Relaxed structures from a DFT study of NO on S's site in free-standing monolayer 2H-MoS2

They can include metastable forms and reference structures, such as a clean host or a free molecule. Learned potentials proposed many of the starting structures, and made any amorphous part.

A slab (Mo36NOS71, charge -1), relaxed in HSE06:
109
Lattice="18.902 0 0 -9.451 16.3696 0 0 0 19" pbc="T T F"
S 0 1.819 7.48
S 3.168 1.81 7.575
S 6.305 1.817 7.63
S 9.451 1.817 7.643
S 12.598 1.817 7.629
S 15.734 1.81 7.574
S 4.726 4.547 7.621
S 7.876 4.546 7.641
S 11.026 4.546 7.641
S 14.176 4.547 7.621
S -1.577 4.567 7.574
S 1.577 4.566 7.575
S -3.15 7.279 7.63
S 0 7.289 7.618
S 3.151 7.279 7.63
S 6.3 7.276 7.642
S 9.451 7.275 7.646
S 12.602 7.276 7.641
S -4.724 10.004 7.643
S -1.575 10.008 7.64
S 1.575 10.008 7.64
S 4.725 10.004 7.643
S 7.875 10.004 7.641
S 11.028 10.004 7.641
S -6.297 12.73 7.63
S -3.146 12.73 7.64
S 0 12.732 7.644
S 3.147 12.73 7.64
S 6.297 12.73 7.63
S 9.451 12.731 7.621
S -7.859 15.449 7.574
S 7.86 15.449 7.574
S -4.713 15.453 7.618
S -1.571 15.458 7.64
S 1.572 15.458 7.64
S 4.714 15.453 7.618
Mo 0 0.042 9.07
Mo 3.143 0.004 9.138
Mo 15.76 0.004 9.137
Mo -1.538 2.707 9.07
Mo 1.539 2.706 9.07
Mo 0 5.447 9.138
Mo 6.297 0 9.178
Mo 9.451 -0.001 9.19
Mo 12.605 0 9.178
Mo 4.708 2.722 9.157
Mo 7.871 2.726 9.186
Mo 11.031 2.726 9.186
Mo 14.194 2.722 9.157
Mo -3.136 5.444 9.157
Mo 3.137 5.444 9.157
Mo 6.295 5.453 9.182
Mo 9.451 5.455 9.191
Mo 12.608 5.453 9.182
Mo -4.721 8.181 9.186
Mo -1.573 8.182 9.178
Mo 1.573 8.181 9.178
Mo 4.722 8.181 9.186
Mo 7.875 8.186 9.191
Mo 11.028 8.186 9.191
Mo -6.301 10.918 9.186
Mo -3.149 10.913 9.19
Mo 0 10.912 9.19
Mo 3.15 10.913 9.19
Mo 6.302 10.918 9.186
Mo 9.451 10.92 9.182
Mo -4.727 13.644 9.178
Mo -1.575 13.641 9.19
Mo 1.576 13.641 9.19
Mo 4.727 13.645 9.178
Mo -7.879 13.659 9.157
Mo 7.88 13.659 9.157
N 0.001 1.818 10.277
S 3.078 1.825 10.674
S 6.276 1.82 10.722
S 9.451 1.819 10.734
S 12.627 1.82 10.721
S 15.825 1.825 10.674
S -1.544 4.481 10.674
S 1.544 4.481 10.674
S 4.702 4.533 10.712
S 7.868 4.544 10.734
S 11.035 4.544 10.733
S 14.201 4.533 10.712
S 0 7.247 10.711
S -3.138 7.253 10.721
S 3.139 7.253 10.722
S 6.294 7.27 10.734
S 9.451 7.275 10.737
S 12.608 7.27 10.733
S -4.726 10.003 10.734
S -1.574 9.995 10.734
S 1.575 9.995 10.734
S 4.726 10.003 10.735
S 7.878 10.012 10.734
S 11.025 10.012 10.733
S -3.157 12.736 10.734
S 0 12.732 10.738
S 3.157 12.736 10.734
S -6.314 12.753 10.721
S 6.314 12.753 10.721
S 9.451 12.76 10.712
S -7.917 15.52 10.674
S -4.75 15.474 10.711
S -1.582 15.464 10.734
S 1.583 15.464 10.734
S 4.75 15.474 10.711
S 7.918 15.52 10.674
O -0.001 1.819 11.52

A slab (Mo36NOS71, charge -2, net moment 1 μB), relaxed in r2SCAN+rVV10:
109
Lattice="19.0338 0 0 -9.5169 16.4837 0 0 0 19" pbc="T T F"
S 0.002 1.831 7.47
S 3.19 1.824 7.565
S 6.349 1.829 7.623
S 9.519 1.831 7.637
S 12.687 1.83 7.622
S 15.846 1.823 7.565
S -1.588 4.597 7.564
S 1.589 4.596 7.565
S 4.759 4.578 7.614
S 7.931 4.577 7.636
S 11.104 4.576 7.636
S 14.278 4.578 7.615
S -3.171 7.328 7.623
S 0.002 7.338 7.61
S 3.173 7.329 7.623
S 6.344 7.325 7.636
S 9.519 7.326 7.641
S 12.69 7.327 7.635
S -4.756 10.074 7.637
S -1.586 10.077 7.634
S 1.587 10.076 7.634
S 4.76 10.074 7.637
S 7.93 10.074 7.636
S 11.105 10.072 7.635
S -6.341 12.819 7.623
S -3.168 12.817 7.634
S 0.002 12.821 7.638
S 3.17 12.819 7.634
S 6.343 12.817 7.622
S 9.519 12.822 7.615
S -7.915 15.556 7.564
S -4.746 15.562 7.61
S -1.583 15.566 7.634
S 1.584 15.565 7.634
S 4.75 15.562 7.611
S 7.917 15.557 7.564
Mo 0.002 0.042 9.066
Mo 3.162 0.004 9.134
Mo 15.874 0.006 9.135
Mo -1.548 2.726 9.066
Mo 1.55 2.725 9.066
Mo 0 5.482 9.134
Mo 6.34 0 9.176
Mo 9.518 -0.001 9.189
Mo 12.696 0.001 9.177
Mo 4.739 2.74 9.156
Mo 7.926 2.744 9.186
Mo 11.111 2.744 9.186
Mo 14.296 2.738 9.156
Mo -3.154 5.48 9.155
Mo 3.157 5.48 9.156
Mo 6.337 5.489 9.182
Mo 9.518 5.492 9.191
Mo 12.699 5.491 9.182
Mo -4.753 8.237 9.186
Mo -1.582 8.237 9.176
Mo 1.585 8.236 9.176
Mo 4.754 8.238 9.186
Mo 7.93 8.242 9.191
Mo 11.106 8.242 9.191
Mo -6.345 10.995 9.186
Mo -3.171 10.989 9.189
Mo 0.001 10.987 9.189
Mo 3.173 10.989 9.189
Mo 6.347 10.995 9.186
Mo 9.519 10.997 9.182
Mo -4.76 13.741 9.176
Mo -1.586 13.736 9.189
Mo 1.589 13.737 9.19
Mo 4.763 13.74 9.177
Mo -7.932 13.758 9.155
Mo 7.934 13.758 9.156
N 0.002 1.831 10.279
S 3.096 1.837 10.678
S 6.319 1.831 10.727
S 9.519 1.832 10.74
S 12.716 1.832 10.727
S 15.939 1.837 10.678
S -1.553 4.509 10.679
S 1.554 4.508 10.678
S 4.734 4.564 10.718
S 7.922 4.575 10.739
S 11.113 4.574 10.739
S 14.304 4.564 10.716
S -3.158 7.301 10.726
S 0.002 7.295 10.716
S 3.16 7.302 10.727
S 6.338 7.318 10.739
S 9.519 7.326 10.743
S 12.697 7.32 10.739
S -4.758 10.073 10.74
S -1.585 10.064 10.739
S 1.587 10.063 10.738
S 4.761 10.073 10.74
S 7.933 10.083 10.739
S 11.103 10.081 10.739
S -6.358 12.844 10.727
S -3.179 12.824 10.739
S 0.002 12.821 10.743
S 3.18 12.826 10.739
S 6.36 12.842 10.727
S 9.519 12.851 10.716
S -7.973 15.63 10.679
S -4.784 15.584 10.716
S -1.594 15.572 10.738
S 1.596 15.571 10.739
S 4.787 15.584 10.715
S 7.975 15.631 10.679
O 0.001 1.831 11.53

A slab (Mo36NOS71, charge -2, net moment 1 μB), relaxed in r2SCAN+rVV10:
109
Lattice="19.0338 0 0 -9.5169 16.4837 0 0 0 19" pbc="T T F"
S -0.019 1.812 7.155
S 3.186 1.822 7.356
S 6.347 1.826 7.417
S 9.518 1.828 7.433
S 12.689 1.829 7.419
S 15.855 1.83 7.372
S -1.606 4.562 7.357
S 1.591 4.575 7.378
S 4.781 4.57 7.393
S 7.938 4.574 7.431
S 11.102 4.574 7.433
S 14.267 4.576 7.411
S -3.172 7.321 7.415
S -0.003 7.348 7.384
S 3.176 7.347 7.395
S 6.345 7.325 7.427
S 9.519 7.321 7.436
S 12.691 7.324 7.432
S -4.758 10.068 7.43
S -1.588 10.077 7.424
S 1.584 10.08 7.422
S 4.76 10.077 7.425
S 7.931 10.07 7.429
S 11.105 10.069 7.431
S -6.344 12.817 7.416
S -3.173 12.818 7.428
S -0.001 12.82 7.43
S 3.171 12.821 7.426
S 6.344 12.819 7.415
S 9.517 12.809 7.408
S -7.937 15.561 7.372
S -4.753 15.558 7.404
S -1.584 15.565 7.429
S 1.583 15.566 7.428
S 4.751 15.561 7.404
S 7.93 15.557 7.37
Mo 1.495 2.658 8.848
Mo 3.16 0.006 8.929
Mo 15.873 0.003 8.932
Mo -0.008 0.098 8.866
Mo -1.494 2.686 8.865
Mo 4.741 2.744 8.948
Mo -0.028 5.493 8.906
Mo 3.196 5.5 8.929
Mo 12.697 -0.001 8.972
Mo 7.924 2.741 8.982
Mo 11.111 2.741 8.984
Mo 14.289 2.745 8.955
Mo 6.34 5.484 8.973
Mo 9.518 5.49 8.988
Mo 12.695 5.488 8.98
Mo 15.869 5.472 8.951
Mo -4.751 8.233 8.98
Mo -1.581 8.233 8.964
Mo 1.585 8.233 8.958
Mo 4.751 8.242 8.971
Mo 7.93 8.239 8.984
Mo 11.106 8.238 8.987
Mo -6.344 10.992 8.98
Mo -3.173 10.985 8.982
Mo -0.001 10.987 8.979
Mo 3.173 10.989 8.978
Mo 6.345 10.996 8.978
Mo 9.517 10.991 8.976
Mo -4.766 13.739 8.971
Mo -1.588 13.734 8.983
Mo 1.586 13.735 8.982
Mo 4.765 13.74 8.97
Mo 7.939 13.743 8.952
Mo 11.093 13.743 8.952
Mo -3.182 16.481 8.971
Mo -0.001 16.481 8.984
N -0.002 1.819 9.896
S 1.562 4.501 10.365
S 3.087 1.839 10.474
S 6.312 1.831 10.521
S 9.516 1.828 10.536
S 12.718 1.829 10.526
S 15.942 1.837 10.475
S -1.545 4.5 10.473
S 4.733 4.562 10.509
S 7.923 4.573 10.535
S 11.11 4.573 10.538
S 14.299 4.562 10.517
S -3.156 7.298 10.519
S 0.003 7.287 10.502
S 3.162 7.303 10.511
S 6.333 7.32 10.528
S 9.516 7.323 10.539
S 12.699 7.319 10.536
S -4.757 10.067 10.534
S -1.584 10.06 10.529
S 1.585 10.059 10.524
S 4.758 10.072 10.53
S 7.931 10.079 10.532
S 11.102 10.079 10.534
S -6.36 12.84 10.523
S -3.182 12.823 10.531
S 0 12.816 10.535
S 3.181 12.824 10.53
S 6.358 12.841 10.522
S 9.517 12.84 10.515
S -7.98 15.629 10.472
S -4.789 15.58 10.511
S -1.596 15.57 10.532
S 1.594 15.569 10.532
S 4.786 15.58 10.512
S 7.976 15.627 10.476
O 1.566 4.524 11.845

A slab (Mo36NOS71, net moment 1 μB), relaxed in HSE06:
109
Lattice="18.902 0 0 -9.451 16.3696 0 0 0 19" pbc="T T F"
S -0.012 1.826 7.499
S 3.157 1.82 7.563
S 6.3 1.822 7.599
S 9.449 1.822 7.609
S 12.599 1.823 7.604
S 15.747 1.83 7.575
S -1.587 4.545 7.575
S 7.874 4.55 7.608
S 11.024 4.55 7.611
S 14.173 4.549 7.602
S 1.575 4.561 7.559
S 4.725 4.551 7.593
S -3.156 7.276 7.604
S -0.005 7.283 7.592
S 3.149 7.278 7.599
S 6.299 7.278 7.607
S 9.448 7.277 7.612
S 12.598 7.276 7.611
S -4.73 10.004 7.609
S -1.58 10.006 7.606
S 1.572 10.007 7.604
S 4.724 10.005 7.607
S 7.873 10.004 7.607
S 11.023 10.004 7.608
S -6.304 12.731 7.599
S -3.153 12.732 7.605
S -0.004 12.734 7.607
S 3.146 12.732 7.604
S 6.298 12.732 7.599
S 9.447 12.73 7.594
S -7.873 15.454 7.563
S -4.724 15.459 7.591
S -1.577 15.462 7.605
S 1.571 15.463 7.606
S 4.716 15.46 7.592
S 7.864 15.453 7.559
Mo -0.014 0.03 9.073
Mo 3.138 0.007 9.12
Mo 6.293 0.004 9.146
Mo 12.602 0.003 9.148
Mo 15.76 0.004 9.121
Mo -1.548 2.712 9.1
Mo 1.542 2.725 9.073
Mo 4.711 2.73 9.134
Mo 14.185 2.728 9.144
Mo -3.145 5.449 9.144
Mo 0.001 5.447 9.121
Mo 3.138 5.447 9.135
Mo -1.578 8.182 9.148
Mo 1.572 8.182 9.145
Mo -4.733 13.646 9.147
Mo 4.726 13.646 9.146
Mo -7.884 13.654 9.134
Mo 7.878 13.656 9.136
Mo 9.448 0.003 9.155
Mo 7.869 2.73 9.154
Mo 11.026 2.73 9.157
Mo 6.294 5.457 9.151
Mo 9.448 5.458 9.159
Mo 12.602 5.456 9.157
Mo 4.721 8.184 9.153
Mo 7.872 8.187 9.157
Mo 11.023 8.187 9.159
Mo 14.175 8.184 9.157
Mo -3.154 10.915 9.155
Mo -0.003 10.913 9.153
Mo 3.148 10.914 9.153
Mo 6.299 10.918 9.153
Mo 9.447 10.919 9.151
Mo 12.596 10.918 9.154
Mo -1.58 13.644 9.154
Mo 1.573 13.644 9.153
N 0.062 1.784 10.26
S 3.098 1.828 10.659
S 6.28 1.823 10.693
S 9.446 1.821 10.703
S 12.611 1.82 10.697
S 15.79 1.815 10.668
S -1.553 4.516 10.668
S 1.55 4.503 10.665
S 4.709 4.541 10.689
S 7.867 4.547 10.703
S 11.026 4.547 10.706
S 14.186 4.542 10.698
S -3.146 7.266 10.697
S -0.001 7.257 10.685
S 3.14 7.262 10.692
S 6.293 7.274 10.702
S 9.447 7.278 10.706
S 12.601 7.275 10.706
S -4.73 10.007 10.703
S -1.577 10 10.7
S 1.572 9.999 10.698
S 4.723 10.005 10.7
S 7.873 10.011 10.702
S 11.021 10.011 10.703
S -6.314 12.748 10.693
S -3.159 12.738 10.699
S -0.003 12.734 10.701
S 3.153 12.736 10.698
S 6.307 12.747 10.692
S 9.448 12.749 10.689
S -7.91 15.501 10.659
S -4.747 15.473 10.685
S -1.585 15.465 10.699
S 1.577 15.464 10.699
S 4.741 15.47 10.685
S 7.901 15.504 10.665
O -0.049 1.847 11.501

A slab (Mo36NOS71, charge +1), relaxed in rev-vdW-DF2:
109
Lattice="19.0201 0 0 -9.5101 16.4719 0 0 0 19" pbc="T T F"
S -0.014 1.812 7.145
S -1.61 4.581 7.343
S 3.201 1.812 7.353
S 6.356 1.825 7.403
S 9.511 1.831 7.411
S 12.668 1.828 7.406
S 15.829 1.824 7.37
S 1.587 4.589 7.387
S 4.78 4.57 7.376
S 7.934 4.577 7.407
S 11.093 4.576 7.411
S 14.254 4.577 7.394
S -3.176 7.328 7.402
S 6.347 7.323 7.405
S 9.512 7.321 7.412
S 12.676 7.321 7.409
S -0.007 7.362 7.367
S 3.178 7.353 7.379
S -4.757 10.065 7.408
S -1.589 10.078 7.402
S 1.585 10.077 7.402
S 4.759 10.071 7.405
S 7.927 10.065 7.408
S 11.094 10.063 7.41
S -6.332 12.803 7.404
S -3.164 12.807 7.406
S -0.001 12.813 7.408
S 3.163 12.808 7.405
S 6.331 12.804 7.404
S 9.51 12.806 7.399
S -7.913 15.542 7.368
S -4.733 15.541 7.387
S 4.733 15.545 7.389
S 7.909 15.542 7.37
S -1.578 15.553 7.407
S 1.577 15.554 7.408
Mo -0.004 0.074 8.88
Mo -1.524 2.72 8.87
Mo 1.518 2.665 8.861
Mo 4.752 2.743 8.945
Mo -0.04 5.515 8.911
Mo 3.199 5.512 8.926
Mo 15.854 5.48 8.949
Mo -6.33 16.467 8.933
Mo 6.332 16.466 8.939
Mo 9.509 0.001 8.98
Mo 7.927 2.748 8.977
Mo 11.095 2.746 8.979
Mo 14.271 2.741 8.954
Mo 6.341 5.486 8.968
Mo 9.511 5.491 8.981
Mo 12.683 5.489 8.975
Mo -1.584 8.242 8.962
Mo 1.583 8.236 8.958
Mo 4.756 8.239 8.969
Mo 7.927 8.237 8.978
Mo 11.095 8.236 8.981
Mo 14.263 8.235 8.975
Mo -3.172 10.981 8.977
Mo -0.002 10.982 8.975
Mo 3.171 10.981 8.975
Mo 6.342 10.981 8.976
Mo 9.51 10.985 8.975
Mo 12.679 10.98 8.976
Mo -7.922 13.733 8.954
Mo -4.751 13.725 8.969
Mo -1.584 13.726 8.978
Mo 1.583 13.725 8.978
Mo 4.75 13.726 8.969
Mo 7.921 13.735 8.955
Mo -3.169 16.467 8.969
Mo 3.167 16.47 8.971
N 0.003 1.83 9.795
S 1.562 4.569 10.374
S 3.121 1.829 10.476
S 6.327 1.831 10.53
S 9.509 1.832 10.549
S 12.692 1.829 10.536
S 15.906 1.832 10.479
S -1.559 4.537 10.487
S 4.741 4.572 10.524
S 7.922 4.577 10.546
S 11.099 4.576 10.548
S 14.279 4.568 10.53
S -3.163 7.309 10.527
S -0.004 7.311 10.521
S 3.167 7.313 10.525
S 6.338 7.318 10.54
S 9.51 7.322 10.549
S 12.683 7.318 10.547
S -4.756 10.064 10.546
S -1.586 10.063 10.542
S 1.584 10.058 10.538
S 4.756 10.065 10.544
S 7.927 10.069 10.547
S 11.093 10.07 10.547
S -6.343 12.82 10.533
S -3.171 12.811 10.545
S -0.001 12.809 10.547
S 3.17 12.81 10.544
S 6.341 12.82 10.534
S 9.51 12.828 10.529
S -7.946 15.599 10.481
S -4.762 15.559 10.529
S -1.588 15.557 10.546
S 1.586 15.557 10.546
S 4.759 15.56 10.53
S 7.945 15.599 10.484
O 1.563 4.5 11.855

A slab (Mo81NOS161, charge +1), relaxed in r2SCAN+rVV10:
244
Lattice="28.5506 0 0 -14.2753 24.7256 0 0 0 19" pbc="T T F"
S -0.018 1.812 7.16
S 3.209 1.811 7.382
S 25.351 1.824 7.403
S -1.616 4.588 7.375
S 1.59 4.595 7.409
S 4.791 4.576 7.416
S 23.774 4.584 7.442
S -0.007 7.379 7.406
S 3.184 7.369 7.422
S 14.275 21.048 7.448
S -12.675 23.789 7.403
S -9.486 23.788 7.434
S 9.486 23.792 7.438
S 12.669 23.789 7.404
S 6.371 1.823 7.451
S 9.531 1.831 7.482
S 12.694 1.833 7.5
S 15.858 1.833 7.501
S 19.021 1.833 7.487
S 22.183 1.828 7.458
S 7.95 4.582 7.467
S 11.113 4.581 7.494
S 14.277 4.581 7.504
S 17.442 4.582 7.499
S 20.607 4.582 7.478
S -3.183 7.343 7.451
S 6.359 7.335 7.464
S 9.528 7.331 7.488
S 12.694 7.329 7.503
S 15.86 7.328 7.506
S 19.026 7.33 7.496
S 22.194 7.333 7.475
S -4.768 10.084 7.481
S -1.594 10.099 7.464
S 1.589 10.099 7.461
S 4.769 10.09 7.472
S 7.94 10.08 7.489
S 11.109 10.075 7.502
S 14.277 10.074 7.508
S 17.445 10.074 7.506
S 20.613 10.077 7.497
S -6.349 12.824 7.5
S -3.177 12.831 7.492
S -0.001 12.835 7.486
S 3.175 12.832 7.488
S 6.349 12.826 7.494
S 9.521 12.821 7.5
S 12.692 12.818 7.504
S 15.861 12.817 7.506
S 19.031 12.819 7.505
S -7.931 15.564 7.501
S -4.759 15.569 7.502
S -1.587 15.573 7.501
S 1.586 15.573 7.5
S 4.758 15.57 7.499
S 7.931 15.565 7.498
S 11.104 15.562 7.496
S 14.276 15.56 7.496
S 17.448 15.561 7.498
S -9.512 18.304 7.486
S -6.339 18.308 7.496
S -3.17 18.314 7.503
S -0.001 18.316 7.505
S 3.169 18.314 7.502
S 6.339 18.31 7.494
S 9.512 18.305 7.485
S 12.688 18.303 7.478
S 15.863 18.303 7.478
S -11.089 21.044 7.458
S -7.914 21.048 7.474
S 7.914 21.05 7.474
S 11.088 21.045 7.458
S -4.748 21.056 7.493
S -1.583 21.061 7.503
S 1.583 21.061 7.503
S 4.748 21.057 7.493
S -6.325 23.801 7.473
S -3.163 23.808 7.495
S 0 23.81 7.503
S 3.163 23.809 7.496
S 6.324 23.803 7.475
Mo -0.005 0.08 8.892
Mo -1.52 2.717 8.881
Mo 1.514 2.666 8.865
Mo -0.037 5.52 8.924
Mo 3.199 5.517 8.945
Mo 9.518 0.001 9.04
Mo 19.031 0.001 9.043
Mo 4.755 2.743 8.969
Mo 7.932 2.75 9.022
Mo 11.103 2.749 9.049
Mo 20.619 2.748 9.03
Mo 23.797 2.741 8.983
Mo -3.166 5.486 8.976
Mo 6.344 5.489 9.007
Mo 9.518 5.496 9.04
Mo 19.034 5.495 9.048
Mo 22.21 5.492 9.021
Mo -4.76 8.241 9.024
Mo -1.584 8.25 8.998
Mo 1.585 8.244 8.989
Mo 4.759 8.245 9.01
Mo 7.932 8.242 9.036
Mo 20.62 8.241 9.047
Mo -6.346 10.988 9.05
Mo -3.175 10.991 9.037
Mo -0.001 10.993 9.027
Mo 3.175 10.991 9.03
Mo 6.348 10.989 9.042
Mo 1.587 13.737 9.049
Mo 12.69 16.484 9.047
Mo 15.861 16.484 9.048
Mo -11.104 19.23 9.03
Mo -7.931 19.229 9.042
Mo 7.93 19.229 9.041
Mo 11.103 19.23 9.029
Mo 14.275 19.236 9.023
Mo -12.684 21.986 8.985
Mo -9.511 21.976 9.011
Mo -6.342 21.977 9.036
Mo 6.341 21.976 9.037
Mo 9.511 21.977 9.012
Mo 12.683 21.986 8.986
Mo -11.093 24.721 8.955
Mo -7.928 24.721 9.008
Mo 7.926 24.722 9.012
Mo 11.095 24.72 8.962
Mo 12.689 0.002 9.056
Mo 15.861 0.002 9.057
Mo 14.275 2.75 9.059
Mo 17.447 2.749 9.053
Mo 12.69 5.496 9.058
Mo 15.862 5.496 9.06
Mo 11.104 8.243 9.055
Mo 14.276 8.243 9.063
Mo 17.448 8.242 9.061
Mo 9.519 10.989 9.054
Mo 12.69 10.989 9.062
Mo 15.861 10.989 9.065
Mo 19.033 10.988 9.06
Mo -7.933 13.735 9.059
Mo -4.761 13.736 9.055
Mo -1.587 13.737 9.051
Mo 4.76 13.736 9.051
Mo 7.933 13.736 9.054
Mo 11.105 13.736 9.058
Mo 14.276 13.736 9.06
Mo 17.446 13.736 9.061
Mo -9.519 16.482 9.052
Mo -6.346 16.482 9.057
Mo -3.173 16.483 9.059
Mo 0 16.484 9.059
Mo 3.173 16.483 9.057
Mo 6.346 16.482 9.054
Mo 9.518 16.483 9.05
Mo -4.759 19.23 9.054
Mo -1.586 19.231 9.061
Mo 1.586 19.231 9.061
Mo 4.758 19.23 9.053
Mo -3.172 21.979 9.054
Mo 0 21.979 9.06
Mo 3.171 21.979 9.055
N 0.004 1.831 9.801
S 1.561 4.561 10.371
S 3.111 1.835 10.48
S 25.443 1.834 10.485
S -1.55 4.534 10.488
S 4.732 4.571 10.535
S 23.817 4.567 10.549
S 0.001 7.306 10.533
S 3.163 7.309 10.542
S -9.53 23.818 10.548
S -12.715 23.862 10.488
S 12.714 23.861 10.492
S 6.321 1.834 10.552
S 9.505 1.835 10.594
S 12.685 1.834 10.611
S 15.864 1.834 10.613
S 19.043 1.833 10.599
S 22.227 1.829 10.563
S 7.917 4.578 10.58
S 11.096 4.58 10.606
S 14.275 4.58 10.616
S 17.453 4.579 10.611
S 20.634 4.576 10.589
S -3.157 7.308 10.551
S 6.334 7.316 10.573
S 9.509 7.324 10.6
S 12.686 7.326 10.616
S 15.863 7.326 10.618
S 19.04 7.323 10.609
S 22.218 7.317 10.587
S -4.753 10.063 10.593
S -1.583 10.062 10.578
S 1.585 10.057 10.571
S 4.755 10.063 10.585
S 7.927 10.067 10.601
S 11.101 10.072 10.614
S 14.275 10.074 10.621
S 17.449 10.072 10.619
S 20.624 10.068 10.609
S -6.344 12.816 10.611
S -3.172 12.813 10.604
S 0.001 12.811 10.599
S 3.172 12.812 10.6
S 6.345 12.816 10.606
S 9.517 12.819 10.612
S 12.689 12.822 10.617
S 15.861 12.822 10.619
S 19.033 12.82 10.617
S -7.934 15.569 10.613
S -4.76 15.566 10.614
S -1.587 15.564 10.613
S 1.587 15.563 10.612
S 4.76 15.565 10.611
S 7.934 15.569 10.61
S 11.106 15.572 10.608
S 14.275 15.574 10.608
S 17.445 15.573 10.61
S -9.523 18.323 10.598
S -6.35 18.318 10.608
S -3.175 18.315 10.615
S 0 18.314 10.617
S 3.175 18.315 10.614
S 6.349 18.317 10.606
S 9.522 18.322 10.597
S 12.692 18.328 10.589
S 15.858 18.328 10.59
S -11.11 21.081 10.561
S -7.937 21.069 10.586
S -4.764 21.066 10.605
S -1.589 21.064 10.615
S 1.588 21.064 10.615
S 4.763 21.065 10.605
S 7.937 21.068 10.586
S 11.108 21.08 10.562
S 14.275 21.09 10.55
S -6.355 23.814 10.585
S -3.179 23.814 10.607
S -0.001 23.812 10.615
S 3.177 23.812 10.608
S 6.353 23.812 10.587
S 9.529 23.818 10.551
O 1.558 4.495 11.84

A slab (Mo36NOS71, net moment 1 μB), relaxed in rev-vdW-DF2:
109
Lattice="19.0201 0 0 -9.5101 16.4719 0 0 0 19" pbc="T T F"
S -0.008 1.835 7.474
S 3.18 1.828 7.54
S 15.845 1.84 7.546
S -1.596 4.574 7.547
S 1.588 4.592 7.529
S -7.919 15.549 7.541
S 7.913 15.546 7.529
S 6.342 1.831 7.577
S 9.51 1.832 7.587
S 12.679 1.833 7.581
S 4.758 4.577 7.569
S 7.927 4.576 7.586
S 11.095 4.576 7.589
S 14.264 4.576 7.579
S -3.173 7.32 7.581
S -0.003 7.327 7.568
S 3.172 7.322 7.575
S 6.342 7.322 7.583
S 9.511 7.32 7.589
S 12.68 7.32 7.589
S -4.756 10.065 7.588
S -1.587 10.067 7.584
S 1.585 10.068 7.58
S 4.756 10.066 7.583
S 7.925 10.064 7.584
S 11.096 10.064 7.586
S -6.34 12.809 7.578
S -3.171 12.811 7.585
S -0.002 12.812 7.585
S 3.168 12.811 7.58
S 6.34 12.809 7.575
S 9.51 12.808 7.57
S -4.751 15.554 7.57
S -1.585 15.557 7.585
S 1.583 15.558 7.583
S 4.748 15.556 7.567
Mo 3.161 0.005 9.12
Mo 6.334 0.002 9.146
Mo 12.684 0.002 9.145
Mo 15.865 0.004 9.114
Mo 19.003 0.026 9.067
Mo -1.559 2.729 9.09
Mo 1.555 2.746 9.066
Mo 4.743 2.745 9.131
Mo 14.277 2.742 9.14
Mo -3.161 5.482 9.14
Mo 0.004 5.476 9.114
Mo 3.161 5.479 9.131
Mo 6.336 5.489 9.148
Mo -1.585 8.231 9.146
Mo 1.584 8.232 9.142
Mo 4.753 8.233 9.149
Mo 3.17 10.981 9.149
Mo 6.341 10.984 9.149
Mo 9.509 10.985 9.148
Mo -7.931 13.737 9.132
Mo -4.76 13.73 9.146
Mo 4.758 13.729 9.141
Mo 7.93 13.74 9.131
Mo 9.509 0.001 9.154
Mo 7.921 2.745 9.152
Mo 11.098 2.745 9.155
Mo 9.51 5.49 9.157
Mo 12.684 5.488 9.155
Mo -4.754 8.233 9.155
Mo 7.924 8.236 9.154
Mo 11.095 8.236 9.157
Mo -6.342 10.984 9.153
Mo -3.171 10.981 9.154
Mo 0 10.98 9.151
Mo -1.587 13.728 9.153
Mo 1.586 13.727 9.151
N 0.073 1.791 10.275
S 3.118 1.84 10.676
S 6.322 1.833 10.712
S 9.508 1.831 10.721
S 12.694 1.829 10.715
S 15.898 1.827 10.682
S -1.559 4.536 10.682
S 1.562 4.529 10.681
S 4.741 4.569 10.706
S 7.919 4.575 10.72
S 11.098 4.574 10.724
S 14.279 4.568 10.714
S -3.163 7.309 10.715
S 0.002 7.297 10.7
S 3.162 7.305 10.707
S 6.335 7.318 10.719
S 9.509 7.322 10.724
S 12.683 7.319 10.724
S -4.756 10.067 10.722
S -1.584 10.06 10.718
S 1.585 10.059 10.715
S 4.755 10.066 10.717
S 7.925 10.071 10.719
S 11.092 10.072 10.721
S -6.352 12.826 10.712
S -3.176 12.815 10.719
S 0.001 12.811 10.719
S 3.176 12.815 10.715
S 6.35 12.826 10.708
S 9.509 12.827 10.706
S -7.96 15.597 10.676
S -4.775 15.568 10.706
S -1.591 15.56 10.719
S 1.591 15.559 10.717
S 4.776 15.567 10.7
S 7.953 15.6 10.682
O -0.001 1.832 11.526
